Relaxed surfaces of VSiP2O9 (P-1)

Miller indices refer to the conventional cell with roughly a = 8.6 Å, b = 9.0 Å, c = 4.8 Å, alpha = 80.3°, beta = 84.4°, gamma = 100.8°. A slab's termination, or an adsorbate's site, needn't be the most stable one. Unless it was free, the lattice is the bulk crystal's, which may come from another functional.

A (010) slab (18 O, 4 P, 2 Si and 2 V atoms), relaxed in r2SCAN with the first 10 atoms held:
26
Lattice="4.8507 0 0 0.8537 8.599 0 0 0 23.2457" pbc="T T F"
O 3.225 3.514 8.789
Si 0.371 0.074 8.864
O 4.83 1.624 8.902
P 4.68 3.183 8.922
O 5.172 3.578 10.366
O 1.092 8.101 10.38
O 0.581 1.456 11.844
P 1.584 8.496 11.823
Si 5.04 3.006 11.882
O 3.04 8.165 11.957
O 2.899 3.861 6.011
O 3.506 8.008 5.987
V 2.429 4.524 7.338
P 3.59 7.623 7.38
O 3.132 6.213 7.807
O 0.685 3.87 7.904
O 5.062 7.781 7.995
O 2.755 8.574 8.376
O 3.51 3.103 12.372
O 1.203 3.897 12.751
O 5.579 7.81 12.843
O 3.132 5.467 12.931
P 2.675 4.058 13.364
V 3.836 7.154 13.407
O 3.364 7.813 14.735
O 2.76 3.68 14.759

A (010) slab with OH added as an adsorbate (1 H, 19 O, 4 P, 2 Si and 2 V atoms, net moment 1 μB), relaxed in r2SCAN with the first 8 atoms held:
28
Lattice="4.8507 0 0 0.8537 8.599 0 0 0 23.2457" pbc="T T F"
O 2.899 3.861 6.011
O 3.506 8.008 5.987
V 2.429 4.524 7.338
P 3.59 7.623 7.38
O 3.132 6.213 7.807
O 0.685 3.87 7.904
O 5.062 7.781 7.995
O 2.755 8.574 8.376
O 4.771 1.633 8.728
Si 0.365 0.088 8.841
O 3.218 3.539 8.815
P 4.676 3.168 8.901
O 0.354 3.466 10.34
O 1.084 8.254 10.406
Si 5.036 3.045 11.904
P 1.582 8.547 11.859
O 0.591 1.494 12.037
O 3.013 8.154 12.008
O 3.509 3.279 12.348
O 1.195 3.944 12.748
O 2.921 5.665 12.82
O 5.474 7.893 12.815
P 2.642 4.227 13.315
V 3.945 7.059 13.538
O 4.947 5.945 14.458
O 2.819 3.929 14.726
O 3.161 7.806 14.658
H 4.685 5.649 15.341

A (010) slab with OH added as an adsorbate (1 H, 19 O, 4 P, 2 Si and 2 V atoms, net moment 1 μB), relaxed in r2SCAN with the first 8 atoms held:
28
Lattice="4.8507 0 0 0.8537 8.599 0 0 0 23.2457" pbc="T T F"
O 2.899 3.861 6.011
O 3.506 8.008 5.987
V 2.429 4.524 7.338
P 3.59 7.623 7.38
O 3.132 6.213 7.807
O 0.685 3.87 7.904
O 5.062 7.781 7.995
O 2.755 8.574 8.376
O 4.813 1.636 8.85
O 3.223 3.52 8.805
Si 0.368 0.072 8.858
P 4.687 3.183 8.924
O 5.198 3.572 10.352
O 1.087 8.15 10.401
P 1.622 8.525 11.825
O 0.733 1.486 11.858
Si 5.132 3.029 11.888
O 3.036 8.073 11.979
O 3.626 3.177 12.43
O 3.043 5.594 12.742
O 1.308 3.869 12.768
O 5.495 8.018 12.85
P 2.752 4.189 13.322
V 4.003 7.031 13.488
O 5.065 5.946 14.374
O 3.179 7.697 14.628
O 2.913 3.981 14.752
H 4.795 5.597 15.236

A (010) slab (18 O, 4 P, 2 Si and 2 V atoms), relaxed in r2SCAN with the first 8 atoms held:
26
Lattice="4.8507 0 0 0.8537 8.599 0 0 0 23.2457" pbc="T T F"
O 2.899 3.861 6.011
O 3.506 8.008 5.987
V 2.429 4.524 7.338
P 3.59 7.623 7.38
O 3.132 6.213 7.807
O 0.685 3.87 7.904
O 5.062 7.781 7.995
O 2.755 8.574 8.376
O 4.765 1.635 8.722
Si 0.365 0.095 8.83
O 3.221 3.549 8.819
P 4.677 3.171 8.907
O 0.355 3.453 10.347
O 1.091 8.262 10.399
P 1.622 8.546 11.838
Si 5.071 3.039 11.921
O 3.095 8.231 11.907
O 0.612 1.477 12.061
O 3.538 3.173 12.384
O 1.234 3.992 12.712
O 0.803 7.76 12.819
O 3.168 5.545 12.878
P 2.7 4.155 13.345
V 3.879 7.222 13.374
O 2.76 3.808 14.749
O 3.417 7.914 14.691

A (010) slab with O added as an adsorbate (19 O, 4 P, 2 Si and 2 V atoms), relaxed in r2SCAN with the first 8 atoms held:
27
Lattice="4.8507 0 0 0.8537 8.599 0 0 0 23.2457" pbc="T T F"
O 2.899 3.861 6.011
O 3.506 8.008 5.987
V 2.429 4.524 7.338
P 3.59 7.623 7.38
O 3.132 6.213 7.807
O 0.685 3.87 7.904
O 5.062 7.781 7.995
O 2.755 8.574 8.376
O 4.689 1.628 8.413
Si 0.352 0.147 8.774
P 4.663 3.111 8.838
O 3.232 3.575 8.847
O 0.417 3.142 10.281
O 0.996 8.546 10.374
P 0.515 0.017 11.888
Si 4.944 3.045 11.873
O 2.848 8.359 12.029
O 3.412 3.497 12.053
O 0.23 1.494 12.326
O 1.1 4.029 12.65
O 5.361 7.664 12.662
O 2.922 5.659 13.086
P 2.577 4.158 13.245
V 3.612 7.299 13.502
O 2.771 3.528 14.534
O 2.839 8.13 14.844
O 4.16 7.655 15.148

A (010) slab with O added as an adsorbate (19 O, 4 P, 2 Si and 2 V atoms, net moment 0.6 μB), relaxed in r2SCAN with the first 8 atoms held:
27
Lattice="4.8507 0 0 0.8537 8.599 0 0 0 23.2457" pbc="T T F"
O 2.899 3.861 6.011
O 3.506 8.008 5.987
V 2.429 4.524 7.338
P 3.59 7.623 7.38
O 3.132 6.213 7.807
O 0.685 3.87 7.904
O 5.062 7.781 7.995
O 2.755 8.574 8.376
O 4.694 1.622 8.335
O 3.225 3.573 8.748
Si 0.348 0.146 8.805
P 4.662 3.074 8.831
O 0.343 3.11 10.264
O 0.12 0.021 10.376
P 0.654 0.03 11.885
Si 4.916 3.032 11.909
O 2.951 8.314 11.89
O 3.374 3.439 12.062
O 0.373 1.515 12.335
O 1.06 4.094 12.563
O 5.445 7.726 12.65
O 2.857 5.725 12.871
P 2.531 4.257 13.189
V 3.945 7.072 13.619
O 2.693 3.703 14.514
O 3.145 8.13 14.55
O 4.731 6.232 14.734

A (010) slab with O added as an adsorbate (19 O, 4 P, 2 Si and 2 V atoms), relaxed in r2SCAN with the first 8 atoms held:
27
Lattice="4.8507 0 0 0.8537 8.599 0 0 0 23.2457" pbc="T T F"
O 2.899 3.861 6.011
O 3.506 8.008 5.987
V 2.429 4.524 7.338
P 3.59 7.623 7.38
O 3.132 6.213 7.807
O 0.685 3.87 7.904
O 5.062 7.781 7.995
O 2.755 8.574 8.376
O 4.694 1.625 8.362
Si 0.35 0.148 8.787
P 4.66 3.091 8.829
O 3.225 3.569 8.795
O 0.368 3.118 10.271
O 0.988 8.594 10.373
P 0.609 0.036 11.879
Si 4.909 3.039 11.886
O 2.913 8.336 11.96
O 3.368 3.463 12.054
O 0.303 1.51 12.337
O 1.052 4.073 12.601
O 5.405 7.71 12.64
O 2.835 5.736 12.868
P 2.531 4.253 13.187
V 3.895 7.094 13.586
O 2.732 3.727 14.519
O 3.073 8.183 14.52
O 4.632 6.319 14.771

A (010) slab (18 O, 4 P, 2 Si and 2 V atoms), relaxed in r2SCAN with the first 8 atoms held:
26
Lattice="4.8507 0 0 0.8537 8.599 0 0 0 23.2457" pbc="T T F"
O 2.899 3.861 6.011
O 3.506 8.008 5.987
V 2.429 4.524 7.338
P 3.59 7.623 7.38
O 3.132 6.213 7.807
O 0.685 3.87 7.904
O 5.062 7.781 7.995
O 2.755 8.574 8.376
O 4.686 1.629 8.409
Si 0.353 0.151 8.768
P 4.659 3.113 8.838
O 3.228 3.576 8.843
O 0.399 3.143 10.282
O 1.014 8.553 10.375
P 0.635 0.022 11.858
Si 4.971 3.033 11.883
O 2.964 8.31 11.915
O 3.419 3.367 12.124
O 0.411 1.495 12.316
O 1.11 4.057 12.622
O 5.514 7.692 12.699
O 3.002 5.591 13.075
P 2.579 4.13 13.268
V 3.742 7.288 13.378
O 2.679 3.51 14.572
O 3.408 8.06 14.69
